Relaxed point defects in CdInTeSb (Pmn21)

Each is one defect in a periodic cell, named by the atoms that it adds and removes. Nearby atoms may have rearranged, and its site needn't be the most stable one. Unless it was free, the lattice is the bulk crystal's, which may come from another functional.

One Te vacancy (Cd12In12Sb12Te11, charge -3, atomic moments summing to 0.5 μB), relaxed in r2SCAN+rVV10:
47
Lattice="0 9.233 -6.5294 0 9.233 6.5294 13.7948 0 0" pbc="T T T"
Te 11.719 10.31 -5.084
Te 2.165 10.389 -4.992
Te 6.9 10.409 -4.852
Cd 2.262 8.003 -3.384
Cd 11.512 8.003 -3.374
In 11.601 12.671 -3.429
In 2.197 12.757 -3.36
Cd 6.892 7.999 -3.253
In 6.911 12.792 -3.204
Sb 9.264 3.447 -1.683
Sb 4.457 3.517 -1.691
Sb 9.301 12.62 -1.699
Sb 4.524 12.681 -1.698
Sb 0.008 3.385 -1.598
Te 4.541 8.096 -1.594
Te 9.236 8.097 -1.586
Te 13.789 8.106 -1.59
Sb 13.772 12.59 -1.635
In 13.625 15.376 -0.819
Cd 4.553 1.242 -0.005
Cd 9.263 1.193 0.022
In 0.001 5.706 0.027
Cd 4.524 10.487 0.044
In 9.273 14.904 0.021
In 4.493 14.959 0.024
In 4.464 5.732 0.109
In 9.289 5.694 0.053
Cd -0.001 10.421 0.127
Cd 9.307 10.455 0.106
Sb 1.991 15.11 1.33
Sb 11.702 15.018 1.448
Sb 6.898 5.807 1.585
Sb 6.884 15.019 1.555
Sb 11.55 5.946 1.745
Te 6.896 10.416 1.71
Sb 2.193 6.039 1.818
Te 2.302 10.307 1.812
Te 11.548 10.196 1.898
In 2.155 12.888 3.112
In 11.589 12.791 3.188
Cd 6.913 8.012 3.306
In 6.867 12.832 3.345
Cd 12.022 7.884 4.008
Cd 1.785 8.116 4.01
Te 4.59 8.097 4.93
Te 9.237 8.056 4.941
Cd 0.251 9.831 5.662

One Sb vacancy (Cd12In12Sb11Te12, charge +3), relaxed in r2SCAN+rVV10:
47
Lattice="0 9.233 -6.5294 0 9.233 6.5294 13.7948 0 0" pbc="T T T"
Te 2.266 10.338 -4.836
Te 11.529 10.337 -4.836
Te 6.898 10.374 -4.835
In 2.807 12.813 -3.661
In 10.99 12.812 -3.662
Cd 6.898 8.013 -3.283
In 6.899 12.774 -3.324
Cd 2.385 7.988 -3.202
Cd 11.409 7.989 -3.201
Sb 0 3.405 -1.748
Sb 4.617 3.397 -1.676
Sb 9.178 3.396 -1.675
Te 0 8.042 -1.652
Te 4.652 8.067 -1.577
Te 9.142 8.066 -1.576
Sb 4.649 12.614 -1.626
Sb 9.15 12.611 -1.626
In 0.002 5.618 -0.087
In 4.641 5.669 -0.054
In 9.153 5.668 -0.054
In 4.692 14.967 -0.12
In 9.109 14.965 -0.12
Cd 4.61 1.221 0.042
Cd 9.186 1.219 0.042
Cd 0 1.266 -0.017
Cd 4.64 10.365 0.017
Cd 9.155 10.365 0.018
In 0.002 15.44 0.418
Cd 0 9.837 0.451
Sb 2.284 5.924 1.519
Sb 11.512 5.923 1.517
Sb 6.897 5.82 1.594
Sb 2.456 15.038 1.58
Sb 6.901 15.038 1.584
Sb 11.343 15.039 1.581
Te 2.375 10.4 1.711
Te 6.898 10.397 1.687
Te 11.42 10.4 1.712
Cd 6.898 8.037 3.242
In 6.898 12.783 3.235
Cd 2.374 8.038 3.335
Cd 11.422 8.036 3.334
In 2.329 12.808 3.27
In 11.466 12.808 3.271
Te 0.001 8.12 4.905
Te 4.649 8.134 4.946
Te 9.148 8.132 4.946

One Sb vacancy (Cd12In12Sb11Te12, charge +1), relaxed in r2SCAN+rVV10:
47
Lattice="0 9.233 -6.5294 0 9.233 6.5294 13.7948 0 0" pbc="T T T"
Te 11.508 10.316 -4.851
Te 6.879 10.403 -4.839
Te 2.193 10.697 -4.561
In 10.914 12.767 -3.625
Cd 11.565 7.804 -3.43
Cd 2.308 8.13 -3.352
In 6.764 12.831 -3.335
Cd 6.896 8.034 -3.228
In 2.026 13.189 -2.847
Sb 0.006 3.34 -1.705
Sb 4.572 3.397 -1.685
Sb 9.251 3.434 -1.724
Te 9.296 8.03 -1.69
Te 0.006 7.977 -1.639
Te 4.565 8.056 -1.605
Sb 4.539 12.723 -1.635
Sb 9.024 12.656 -1.616
In 0.422 14.536 -0.627
Cd 9.184 10.344 -0.061
Cd 4.676 10.436 -0.064
Cd 9.177 1.22 -0.022
In 0.053 5.569 -0.026
In 4.579 5.65 -0.016
In 9.18 5.692 -0.046
Cd 0.097 1.203 0.089
In 4.683 14.949 0.062
In 9.335 14.92 0.059
Cd 4.462 1.301 0.172
Cd 0.003 9.804 0.451
Sb 11.891 14.907 1.25
Sb 2.267 15.116 1.499
Sb 2.29 5.901 1.634
Sb 6.884 5.886 1.577
Sb 11.533 5.885 1.571
Sb 7 15.064 1.615
Te 6.92 10.375 1.679
Te 11.414 10.363 1.719
Te 2.386 10.496 1.654
In 2.291 12.919 3.232
In 11.546 12.874 3.164
Cd 2.334 8.15 3.291
Cd 6.826 8.055 3.343
In 6.901 12.792 3.257
Cd 11.502 8.021 3.407
Te 0.057 8.074 4.98
Te 9.162 8.061 4.978
Te 4.565 8.161 5.057

One In vacancy (Cd12In11Sb12Te12, charge -3), relaxed in r2SCAN+rVV10:
47
Lattice="0 9.233 -6.5294 0 9.233 6.5294 13.7948 0 0" pbc="T T T"
Te 6.897 10.373 -4.852
Te 2.26 10.389 -4.834
Te 11.533 10.389 -4.836
In 2.242 12.921 -3.374
In 11.548 12.921 -3.376
In 6.897 12.819 -3.287
Cd 2.168 8.037 -3.201
Cd 6.894 8.001 -3.201
Cd 11.618 8.042 -3.197
Sb 4.535 3.477 -1.681
Sb 9.259 3.478 -1.682
Sb 13.792 12.648 -1.661
Sb 4.549 12.661 -1.723
Sb 9.244 12.663 -1.723
Te 4.561 8.058 -1.563
Te 9.227 8.06 -1.561
Sb 0.001 3.813 -1.45
Te 13.792 7.909 -1.448
Cd 0.001 1.379 -0.128
Cd -0.001 10.35 -0.08
Cd 4.551 1.249 0.005
Cd 9.243 1.25 0.003
Cd 4.548 10.451 0.01
Cd 9.245 10.454 0.012
In 4.564 14.907 -0.016
In 9.229 14.908 -0.016
In 13.792 14.945 -0.028
In 4.383 5.676 0.146
In 9.409 5.676 0.147
Sb 1.793 5.766 1.328
Sb 12 5.766 1.328
Sb 6.896 5.807 1.509
Sb 2.286 15.029 1.624
Sb 6.896 15.04 1.578
Sb 11.506 15.033 1.626
Te 2.268 10.331 1.706
Te 11.525 10.334 1.706
Te 6.896 10.402 1.682
Cd 2.263 7.793 3.176
Cd 11.529 7.795 3.174
Cd 6.897 7.975 3.267
In 2.131 12.726 3.306
In 11.664 12.73 3.306
In 6.897 12.802 3.32
Te 4.562 8.078 4.924
Te 9.231 8.078 4.924
Te 13.793 8.129 4.954

One In vacancy (Cd12In11Sb12Te12, charge -2, atomic moments summing to 0.5 μB), relaxed in r2SCAN+rVV10:
47
Lattice="0 9.233 -6.5294 0 9.233 6.5294 13.7948 0 0" pbc="T T T"
Te 6.897 10.359 -4.865
Te 2.286 10.359 -4.825
Te 11.508 10.36 -4.826
In 2.248 12.898 -3.4
In 11.545 12.899 -3.4
In 6.897 12.797 -3.28
Cd 6.895 8.013 -3.191
Cd 2.175 8.043 -3.148
Cd 11.614 8.044 -3.149
Sb -0.001 12.655 -1.69
Sb 4.538 12.651 -1.73
Sb 9.255 12.651 -1.729
Sb 4.599 3.465 -1.643
Sb 9.193 3.466 -1.643
Te 4.572 8.069 -1.538
Te 9.219 8.07 -1.539
Sb -0.001 3.689 -1.43
Te 13.791 7.936 -1.408
Cd -0.001 10.391 -0.066
Cd 4.557 1.194 -0.014
Cd 9.236 1.195 -0.014
Cd 0 1.28 -0.028
Cd 4.534 10.465 0.035
Cd 9.259 10.465 0.035
In -0.001 14.923 -0.03
In 4.568 14.9 -0.032
In 9.225 14.9 -0.031
In 4.433 5.682 0.143
In 9.358 5.684 0.143
Sb 1.815 5.713 1.252
Sb 11.976 5.713 1.253
Sb 6.896 5.81 1.552
Sb 2.288 15.081 1.615
Sb 6.896 15.066 1.564
Sb 11.505 15.081 1.615
Te 6.897 10.396 1.679
Te 2.241 10.413 1.756
Te 11.551 10.413 1.756
Cd 2.227 7.823 3.093
Cd 11.565 7.823 3.093
Cd 6.897 7.99 3.284
In 2.242 12.842 3.344
In 6.896 12.808 3.263
In 11.55 12.842 3.345
Te 4.52 8.049 4.876
Te 9.273 8.05 4.877
Te 13.793 8.103 4.918

One interstitial Te atom (Cd12In12Sb12Te13, charge -2), loosely relaxed in r2SCAN+rVV10:
49
Lattice="0 9.233 -6.5294 0 9.233 6.5294 13.7948 0 0" pbc="T T T"
Te 2.299 10.403 -4.87
Te 11.578 10.425 -4.776
Te 6.844 10.456 -4.768
In 2.309 12.883 -3.386
Cd 2.287 8.011 -3.325
Cd 6.964 8.033 -3.306
Cd 11.457 8 -3.314
In 11.208 12.93 -3.165
In 7.176 13.011 -3.159
Sb 4.552 3.316 -1.76
Sb 4.65 12.726 -1.831
Sb 13.751 12.719 -1.847
Sb 0.039 3.341 -1.745
Te 13.788 8.042 -1.678
Te 4.598 8.081 -1.711
Sb 9.21 3.34 -1.638
Te 9.218 8.095 -1.591
Sb 9.192 11.825 -1.472
In 4.552 5.635 -0.213
In 9.128 5.684 -0.186
Cd 0.06 10.499 -0.22
Cd 4.569 10.506 -0.196
In 13.751 5.618 -0.127
Cd 4.632 1.172 0.014
Cd 13.78 1.166 -0.014
In 4.624 14.846 -0.013
In 13.786 14.831 -0.021
In 9.181 14.176 0.113
Cd 9.209 1.217 0.296
Cd 9.267 9.965 0.567
Sb 6.784 5.832 1.4
Sb 2.282 5.857 1.428
Sb 11.467 5.8 1.451
Te 2.31 10.315 1.55
Te 6.692 10.371 1.629
Sb 2.302 15.005 1.56
Sb 6.938 14.995 1.592
Sb 11.455 14.987 1.555
Te 11.797 10.349 1.679
In 2.294 12.692 3.136
Cd 2.315 7.979 3.237
In 11.491 12.743 3.248
Cd 11.467 7.912 3.328
Cd 6.923 7.955 3.294
In 6.915 12.736 3.261
Te 9.064 6.034 4.121
Te 9.238 9.398 4.278
Te 0.019 8.015 4.954
Te 4.602 8.034 4.959

One interstitial Te atom (Cd12In12Sb12Te13, charge -1, atomic moments summing to 0.6 μB), relaxed in r2SCAN+rVV10:
49
Lattice="0 9.233 -6.5294 0 9.233 6.5294 13.7948 0 0" pbc="T T T"
Te 2.296 10.362 -4.845
Te 6.82 10.423 -4.764
Te 11.593 10.381 -4.785
In 2.322 12.852 -3.405
Cd 2.288 7.982 -3.287
Cd 6.918 8 -3.294
Cd 11.485 7.97 -3.289
In 11.397 12.838 -3.233
In 7.041 12.939 -3.222
Sb 4.536 3.288 -1.761
Sb 0.029 12.675 -1.801
Sb 4.611 12.69 -1.795
Sb 0.041 3.319 -1.75
Te 4.593 8.048 -1.666
Sb 9.205 3.364 -1.648
Te 9.204 8.01 -1.633
Te 13.791 8.02 -1.644
Sb 9.211 12.094 -1.597
In 4.564 5.591 -0.198
Cd 0.074 10.453 -0.171
Cd 4.55 10.468 -0.162
In 13.772 5.586 -0.123
In 9.175 5.653 -0.08
Cd 0.017 1.16 -0.011
Cd 4.6 1.162 0.022
In 0.005 14.837 -0.04
In 4.619 14.849 -0.03
In 9.194 14.33 0.161
Cd 9.199 1.31 0.336
Cd 9.229 10.065 0.285
Sb 2.296 5.835 1.438
Sb 6.795 5.821 1.434
Sb 11.52 5.799 1.501
Te 2.309 10.3 1.585
Te 6.749 10.396 1.578
Te 11.69 10.375 1.596
Sb 2.307 15.014 1.553
Sb 6.898 14.973 1.611
Sb 11.507 14.972 1.578
In 2.288 12.699 3.122
Cd 2.304 7.958 3.243
Cd 6.817 8.025 3.221
In 11.497 12.719 3.249
Cd 11.524 8.006 3.266
In 6.894 12.716 3.274
Te 9.053 6.245 4.214
Te 9.205 9.33 4.38
Te 0.014 8.021 4.948
Te 4.584 8.037 4.958

One interstitial Te atom (Cd12In12Sb12Te13, charge -3, atomic moments summing to 0.5 μB), loosely relaxed in r2SCAN+rVV10:
49
Lattice="0 9.233 -6.5294 0 9.233 6.5294 13.7948 0 0" pbc="T T T"
Te 2.296 10.449 -4.922
Te 6.865 10.435 -4.804
Te 11.551 10.439 -4.774
Cd 2.286 8.045 -3.41
In 2.302 12.895 -3.361
Cd 6.934 8.041 -3.293
Cd 11.46 8.017 -3.306
In 7.283 12.968 -3.157
In 11.074 12.935 -3.071
Sb 4.694 12.733 -1.9
Sb 13.706 12.736 -1.895
Sb 4.559 3.361 -1.751
Sb 0.038 3.378 -1.742
Sb 9.199 3.369 -1.67
Te 0.027 8.105 -1.713
Te 4.556 8.122 -1.733
Te 9.203 8.114 -1.594
Sb 9.138 11.714 -1.273
In 4.564 5.688 -0.204
In 9.162 5.703 -0.203
In 13.776 5.685 -0.161
Cd 0.075 10.561 -0.221
Cd 4.574 10.559 -0.215
Cd 4.647 1.191 -0.01
Cd 13.738 1.192 -0.022
In 4.625 14.812 -0.039
In 13.778 14.816 -0.038
Cd 9.221 1.217 0.234
In 9.173 14.109 0.179
Cd 9.263 9.841 0.743
Sb 6.815 5.824 1.358
Sb 11.504 5.753 1.389
Sb 2.287 5.867 1.433
Sb 2.302 14.995 1.535
Te 2.323 10.33 1.558
Sb 6.918 15.009 1.593
Sb 11.46 15.002 1.56
Te 6.625 10.324 1.681
Te 11.858 10.327 1.717
In 2.296 12.702 3.147
Cd 2.301 7.993 3.243
In 6.901 12.729 3.234
In 11.5 12.747 3.233
Cd 11.457 7.819 3.306
Cd 6.933 7.863 3.325
Te 9.153 6.01 4.195
Te 9.228 9.39 4.217
Te 4.595 8.025 4.966
Te 13.793 8.022 4.958

One interstitial Sb atom (Cd12In12Sb13Te12, charge +1), relaxed in r2SCAN+rVV10:
49
Lattice="0 9.233 -6.5294 0 9.233 6.5294 13.7948 0 0" pbc="T T T"
Te 6.896 10.346 -4.758
Te 11.464 10.372 -4.739
Te 2.302 10.465 -4.646
In 6.98 12.807 -3.324
In 11.4 12.824 -3.302
Cd 2.296 8.005 -3.24
Cd 6.887 7.99 -3.18
Cd 11.507 7.975 -3.212
In 2.311 12.995 -3.148
Sb 4.69 3.255 -1.744
Sb 13.714 3.292 -1.727
Sb 4.701 12.737 -1.721
Sb 13.701 12.717 -1.733
Te -0.001 8.043 -1.57
Te 4.591 8.049 -1.565
Te 9.208 8.068 -1.579
Sb 9.187 12.61 -1.623
Sb 9.171 3.316 -1.525
In 4.785 5.555 -0.191
In 13.688 5.574 -0.139
Cd 4.777 10.488 -0.129
Cd 13.627 10.473 -0.13
In 9.22 5.698 -0.029
Cd 9.214 10.374 0.044
In 9.191 14.878 -0.002
Cd 9.187 1.088 0.119
Cd 4.549 1.325 0.226
In 13.704 14.708 0.223
In 4.689 14.78 0.183
Cd 0.036 1.403 0.267
Sb 2.358 5.556 1.193
Te 2.308 10.826 1.27
Sb 6.925 5.829 1.572
Sb 11.506 5.838 1.585
Te 6.914 10.294 1.694
Te 11.499 10.298 1.713
Sb 11.387 14.946 1.729
Sb 2.306 15.005 1.662
Sb 6.986 14.995 1.712
Cd 2.252 8.242 1.946
In 7.011 12.676 3.246
Cd 6.789 7.975 3.33
In 11.361 12.658 3.296
Cd 11.517 7.977 3.359
In 2.304 12.799 3.378
Sb 2.1 7.089 4.388
Te 9.137 8.03 4.963
Te 4.668 8.065 5.298
Te 13.444 8.085 5.492

One interstitial Sb atom (Cd12In12Sb13Te12, charge +3), loosely relaxed in r2SCAN+rVV10:
49
Lattice="0 9.233 -6.5294 0 9.233 6.5294 13.7948 0 0" pbc="T T T"
Te 6.889 10.45 -4.86
Te 11.502 10.454 -4.853
Te 2.297 10.309 -4.814
In 2.3 12.782 -3.448
Cd 6.824 8.009 -3.347
Cd 11.563 8.008 -3.343
Cd 2.299 8.027 -3.084
In 6.604 12.779 -3.052
In 11.793 12.785 -3.048
Te 9.193 8.337 -1.79
Sb 0.062 3.348 -1.715
Sb 4.537 3.348 -1.716
Sb 9.198 3.47 -1.684
Sb 9.198 12.678 -1.74
Te 4.663 8.056 -1.534
Te 13.728 8.058 -1.535
Sb 0.253 12.635 -1.515
Sb 4.35 12.628 -1.518
In 9.192 6.009 -0.344
Cd 9.198 1.042 -0.142
In 0.032 5.595 -0.087
In 4.567 5.592 -0.084
Cd 0.04 1.185 0.004
Cd 4.553 1.181 0.002
In 9.197 14.932 -0.02
In 0.048 14.967 0.032
In 4.551 14.961 0.031
Cd 0.002 10.365 0.093
Cd 4.593 10.361 0.095
Cd 9.198 10.485 0.055
Sb 6.933 5.767 1.545
Sb 11.459 5.769 1.539
Sb 9.202 3.637 1.638
Sb 2.299 5.875 1.568
Sb 6.898 15.002 1.558
Sb 11.496 15.004 1.559
Te 2.296 10.327 1.726
Te 6.923 10.393 1.693
Te 11.47 10.392 1.693
Sb 2.3 15.139 1.658
In 2.299 12.787 3.148
Cd 6.884 8.013 3.245
Cd 11.508 8.012 3.244
In 6.837 12.781 3.268
In 11.558 12.781 3.268
Cd 2.298 8.011 3.362
Te 9.197 8 4.858
Te 4.635 8.06 4.942
Te 13.755 8.064 4.943

One interstitial Sb atom (Cd12In12Sb13Te12, charge -1), relaxed in r2SCAN+rVV10:
49
Lattice="0 9.233 -6.5294 0 9.233 6.5294 13.7948 0 0" pbc="T T T"
Te 6.684 10.474 -5.057
Te 11.689 10.475 -4.96
Te 2.298 10.328 -4.787
Cd 6.52 7.945 -3.518
Cd 11.629 8.069 -3.332
In 2.257 12.751 -3.279
In 6.912 12.622 -3.177
Cd 2.436 7.979 -3.119
In 11.518 12.673 -3.135
Te 8.919 9.062 -2.872
Sb 4.55 3.505 -1.71
Sb 4.543 12.537 -1.673
Sb 9.201 3.368 -1.594
Sb 0.112 3.585 -1.615
Sb 0.041 12.589 -1.569
Te 0.134 8.119 -1.544
Sb 9.201 12.426 -1.533
Te 4.682 8.027 -1.403
Sb 10.195 7.965 -0.635
Cd 0.137 1.302 -0.083
Cd 4.392 1.271 -0.132
In 4.582 14.798 -0.053
In 9.222 14.823 -0.064
In 13.773 14.894 0.024
Cd 9.213 1.172 0.14
In 4.591 5.609 0.13
In 9.056 5.596 0.075
In 13.716 5.772 0.12
Cd 4.565 10.434 0.12
Cd 0.017 10.412 0.159
Cd 9.255 10.354 0.433
Sb 6.881 14.92 1.511
Sb 2.319 15.131 1.548
Sb 11.478 15.045 1.617
Sb 2.263 5.826 1.665
Sb 6.86 5.697 1.773
Sb 11.419 5.69 1.75
Te 2.314 10.36 1.829
Te 6.827 10.361 1.836
Te 11.654 10.51 1.995
In 2.297 12.892 3.181
Cd 11.516 7.983 3.325
In 6.921 12.791 3.325
Cd 2.327 7.97 3.409
Cd 6.938 7.965 3.361
In 11.55 12.929 3.445
Te 4.629 8.034 5.017
Te 0.007 8.077 5.014
Te 9.224 8.068 5.029

One interstitial Sb atom (Cd12In12Sb13Te12, charge -3), loosely relaxed in r2SCAN+rVV10:
49
Lattice="0 9.233 -6.5294 0 9.233 6.5294 13.7948 0 0" pbc="T T T"
Te 2.297 10.454 -4.919
Te 6.86 10.474 -4.726
Te 11.571 10.472 -4.712
Cd 2.278 8.053 -3.418
Cd 6.993 8.011 -3.295
Cd 11.425 7.991 -3.32
In 2.295 12.885 -3.34
In 7.268 13.02 -3.147
In 11.077 12.99 -3.109
Sb 13.688 12.74 -1.855
Sb 0.052 3.337 -1.789
Sb 4.547 3.309 -1.801
Te 4.569 8.128 -1.786
Sb 4.688 12.739 -1.847
Te 0.013 8.102 -1.746
Sb 9.205 3.398 -1.618
Te 9.221 8.095 -1.553
Sb 9.175 11.824 -1.281
In 4.504 5.67 -0.323
In 0.026 5.66 -0.245
Cd 4.627 10.518 -0.206
Cd 13.791 10.526 -0.213
In 9.15 5.712 -0.093
Cd 4.679 1.204 0.022
Cd 13.727 1.207 -0.004
In 9.174 14.36 -0.029
In 4.63 14.838 0.001
In 13.773 14.821 0.005
Cd 9.225 1.323 0.335
Cd 9.281 9.964 0.699
Sb 6.691 5.786 1.317
Sb 2.292 5.839 1.417
Sb 11.593 5.765 1.378
Te 2.313 10.283 1.486
Sb 2.301 14.98 1.566
Sb 6.96 14.987 1.587
Sb 11.422 14.979 1.555
Te 6.659 10.277 1.723
Te 11.841 10.256 1.789
In 2.299 12.63 3.09
Cd 2.306 7.976 3.225
In 6.93 12.714 3.244
In 11.474 12.724 3.239
Cd 6.885 7.825 3.297
Cd 11.485 7.791 3.366
Sb 9.121 6.041 3.908
Te 9.224 9.229 4.467
Te 0.03 8.019 4.993
Te 4.584 8.037 4.983

One interstitial Sb atom (Cd12In12Sb13Te12, charge +2, atomic moments summing to 0.5 μB), relaxed in r2SCAN+rVV10:
49
Lattice="0 9.233 -6.5294 0 9.233 6.5294 13.7948 0 0" pbc="T T T"
Te 11.627 10.355 -4.855
Te 2.309 10.298 -4.822
Te 6.799 10.416 -4.85
Cd 6.764 8.006 -3.371
Cd 11.64 7.958 -3.353
In 2.308 12.733 -3.385
Cd 2.293 7.996 -3.132
In 6.547 12.748 -3.121
In 11.835 12.671 -3.112
Te 9.2 8.355 -1.914
Sb 0.003 3.31 -1.761
Sb 4.584 3.324 -1.758
Sb 9.193 3.51 -1.717
Sb 9.179 12.77 -1.694
Te 4.626 8.028 -1.538
Te 13.766 8.006 -1.515
Sb 0.228 12.585 -1.498
Sb 4.373 12.582 -1.485
In 9.178 6.05 -0.389
In 0.015 5.528 -0.092
In 4.579 5.558 -0.105
Cd 0.086 1.145 -0.035
Cd 4.543 1.16 -0.027
Cd 9.199 10.448 -0.038
In 0.032 14.938 0.008
In 4.557 14.942 0.01
In 9.19 15.069 -0.037
Cd 9.215 1.345 0.107
Cd 0.019 10.316 0.112
Cd 4.574 10.312 0.121
Sb 6.889 15.004 1.542
Sb 11.496 14.983 1.534
Sb 2.298 5.772 1.552
Sb 6.897 5.843 1.554
Sb 11.48 5.868 1.555
Te 11.452 10.349 1.649
Te 6.942 10.36 1.65
Sb 2.293 15.1 1.628
Te 2.294 10.309 1.764
Sb 9.248 4.013 1.954
In 11.486 12.743 3.206
In 2.295 12.786 3.182
In 6.894 12.755 3.208
Cd 2.301 7.926 3.307
Cd 6.935 8.037 3.302
Cd 11.438 8.046 3.331
Te 4.614 8.037 4.918
Te 13.778 8.027 4.913
Te 9.181 8.229 4.996

One interstitial Sb atom (Cd12In12Sb13Te12, charge -2, atomic moments summing to 0.5 μB), relaxed in r2SCAN+rVV10:
49
Lattice="0 9.233 -6.5294 0 9.233 6.5294 13.7948 0 0" pbc="T T T"
Te 2.298 10.402 -4.883
Te 6.84 10.485 -4.719
Te 11.576 10.452 -4.733
In 2.308 12.862 -3.378
Cd 2.286 8.019 -3.342
Cd 6.933 8.015 -3.317
Cd 11.474 7.989 -3.322
In 11.239 12.978 -3.153
In 7.159 13.059 -3.168
Sb 0.059 3.295 -1.78
Sb 4.536 3.275 -1.784
Sb 4.652 12.723 -1.827
Sb 13.757 12.71 -1.826
Te 0.006 8.064 -1.69
Te 4.581 8.095 -1.721
Sb 9.203 3.37 -1.634
Te 9.209 8.044 -1.63
Sb 9.191 12.009 -1.432
In 4.523 5.619 -0.284
In 0.009 5.602 -0.218
Cd 0.014 10.493 -0.182
Cd 4.607 10.505 -0.182
In 9.164 5.682 -0.104
Cd 4.654 1.179 0.038
Cd 13.758 1.175 0.01
In 4.617 14.839 -0.011
In 13.79 14.825 -0.008
In 9.186 14.438 0.067
Cd 9.205 1.319 0.347
Cd 9.253 9.998 0.452
Sb 6.74 5.816 1.339
Sb 2.289 5.828 1.418
Sb 11.562 5.787 1.408
Te 2.312 10.282 1.516
Sb 2.303 14.995 1.569
Sb 6.914 14.968 1.613
Sb 11.477 14.958 1.588
Te 6.721 10.314 1.658
Te 11.743 10.285 1.706
In 2.299 12.649 3.093
Cd 2.303 7.964 3.224
Cd 6.83 7.885 3.273
Cd 11.525 7.859 3.333
In 6.909 12.701 3.264
In 11.489 12.701 3.255
Sb 9.125 6.188 4.056
Te 9.2 9.215 4.463
Te 0.03 8.015 4.978
Te 4.571 8.035 4.977

One interstitial Sb atom (Cd12In12Sb13Te12, charge -4, atomic moments summing to 0.5 μB), loosely relaxed in r2SCAN+rVV10:
49
Lattice="0 9.233 -6.5294 0 9.233 6.5294 13.7948 0 0" pbc="T T T"
Te 2.295 10.493 -4.959
Te 6.858 10.457 -4.751
Te 11.563 10.455 -4.735
Cd 2.294 8.073 -3.5
Cd 6.954 8.025 -3.274
Cd 11.455 8 -3.302
In 2.29 12.878 -3.283
In 7.415 12.979 -3.152
In 10.909 12.939 -3.089
Sb 4.763 12.748 -1.927
Sb 13.607 12.743 -1.934
Sb 0.055 3.369 -1.782
Sb 4.551 3.355 -1.795
Te 0.063 8.154 -1.778
Te 4.53 8.172 -1.786
Sb 9.208 3.422 -1.648
Te 9.216 8.145 -1.574
Sb 9.128 11.783 -1.041
In 0.055 5.716 -0.263
In 4.501 5.716 -0.301
Cd 4.649 10.584 -0.213
Cd 13.785 10.582 -0.229
In 9.179 5.751 -0.13
Cd 4.679 1.224 -0.009
Cd 13.712 1.212 -0.027
In 9.172 14.353 0.048
In 4.629 14.796 -0.03
In 13.768 14.786 -0.036
Cd 9.22 1.332 0.307
Cd 9.256 9.867 0.872
Sb 11.616 5.712 1.305
Sb 6.727 5.758 1.269
Sb 2.293 5.824 1.441
Te 2.315 10.301 1.47
Sb 2.296 14.962 1.533
Sb 6.924 15.006 1.605
Sb 11.455 14.989 1.574
Te 6.578 10.223 1.801
Te 11.894 10.22 1.822
In 2.3 12.633 3.095
Cd 2.3 7.995 3.208
In 6.925 12.706 3.227
In 11.49 12.71 3.221
Cd 6.85 7.723 3.319
Cd 11.521 7.692 3.325
Sb 9.156 6.115 4.007
Te 9.231 9.242 4.44
Te 0.03 8.013 4.987
Te 4.561 8.027 4.996

Cd in place of one Te atom (Cd13In12Sb12Te11, charge -4), relaxed in r2SCAN+rVV10:
48
Lattice="0 9.233 -6.5294 0 9.233 6.5294 13.7948 0 0" pbc="T T T"
Cd 0.002 9.508 -6.182
Te 6.898 10.391 -4.784
Te 2.356 10.335 -4.702
Te 11.443 10.337 -4.703
Cd 2.284 7.811 -3.262
Cd 11.513 7.813 -3.264
In 2.164 12.798 -3.257
In 11.632 12.799 -3.255
Cd 6.897 7.952 -3.24
In 6.898 12.825 -3.194
Sb 4.545 3.351 -1.735
Sb 9.252 3.351 -1.734
Sb 4.536 12.751 -1.67
Sb 9.26 12.751 -1.671
Te 4.596 8.029 -1.56
Te 9.2 8.03 -1.563
Te 0 8.232 -1.551
Sb 0.001 3.064 -1.48
Sb 0.002 13.048 -1.482
In 13.791 16.197 -1.062
In 0.001 5.655 -0.238
Cd 4.568 1.188 0.04
Cd 9.229 1.187 0.041
In 4.572 5.582 -0.019
In 9.225 5.583 -0.02
Cd 4.565 10.495 -0.043
Cd 9.23 10.495 -0.045
Cd 0.002 10.653 -0.013
In 4.411 14.899 0.206
In 9.385 14.899 0.205
Sb 2.255 5.792 1.524
Sb 11.541 5.792 1.524
Sb 1.855 14.966 1.461
Sb 11.941 14.965 1.461
Sb 6.898 5.783 1.564
Sb 6.898 14.984 1.588
Te 2.343 10.28 1.676
Te 6.898 10.308 1.658
Te 11.453 10.282 1.674
In 2.154 12.753 3.217
In 11.642 12.754 3.219
In 6.899 12.717 3.257
Cd 6.899 7.951 3.356
Cd 2.116 7.73 3.575
Cd 11.68 7.741 3.565
Cd 0.005 9.509 4.046
Te 4.607 8.018 5.017
Te 9.192 8.018 5.018

Cd in place of one Te atom (Cd13In12Sb12Te11, charge -1, atomic moments summing to 0.5 μB), loosely relaxed in r2SCAN+rVV10:
48
Lattice="0 9.233 -6.5294 0 9.233 6.5294 13.7948 0 0" pbc="T T T"
Te 2.361 10.361 -4.892
Te 11.654 10.405 -4.945
Te 7.002 10.39 -4.834
Cd 11.528 8.008 -3.353
In 2.286 12.821 -3.403
Cd 2.305 7.988 -3.271
In 6.858 12.794 -3.261
In 11.548 12.763 -3.283
Cd 6.906 8.012 -3.228
Sb 9.26 3.466 -1.76
Sb 0.052 3.512 -1.715
Sb 0.068 12.477 -1.703
Sb 4.531 12.626 -1.672
Sb 9.206 12.68 -1.714
Sb 4.565 3.433 -1.627
Te 0.001 8.087 -1.6
Te 4.585 8.096 -1.562
Te 9.252 8.086 -1.597
In 0.394 14.945 -0.419
Cd 0.255 1.136 -0.298
Cd 4.713 1.175 0.015
Cd 9.304 1.255 -0.026
In 0.119 5.726 0.029
In 9.198 5.672 -0.013
Cd 9.167 10.479 -0.008
In 4.656 14.917 -0.02
In 9.282 14.943 -0.026
In 4.44 5.707 0.06
Cd 0.135 10.371 0.122
Cd 4.423 10.444 0.1
Sb 11.77 15.128 1.332
Sb 6.847 5.797 1.544
Sb 11.53 5.813 1.577
Sb 2.358 14.971 1.603
Sb 6.962 15.046 1.582
Te 6.842 10.419 1.66
Te 11.493 10.442 1.651
Sb 2.247 6.093 1.829
Te 2.26 10.102 1.952
Cd 6.674 8.019 3.203
Cd 11.149 8.066 3.156
In 2.336 12.667 3.177
In 11.577 12.902 3.151
In 6.869 12.808 3.281
Cd 1.585 7.864 4.53
Te 8.913 8.112 4.931
Te 4.458 8.07 4.951
Cd 12.543 8.114 5.523
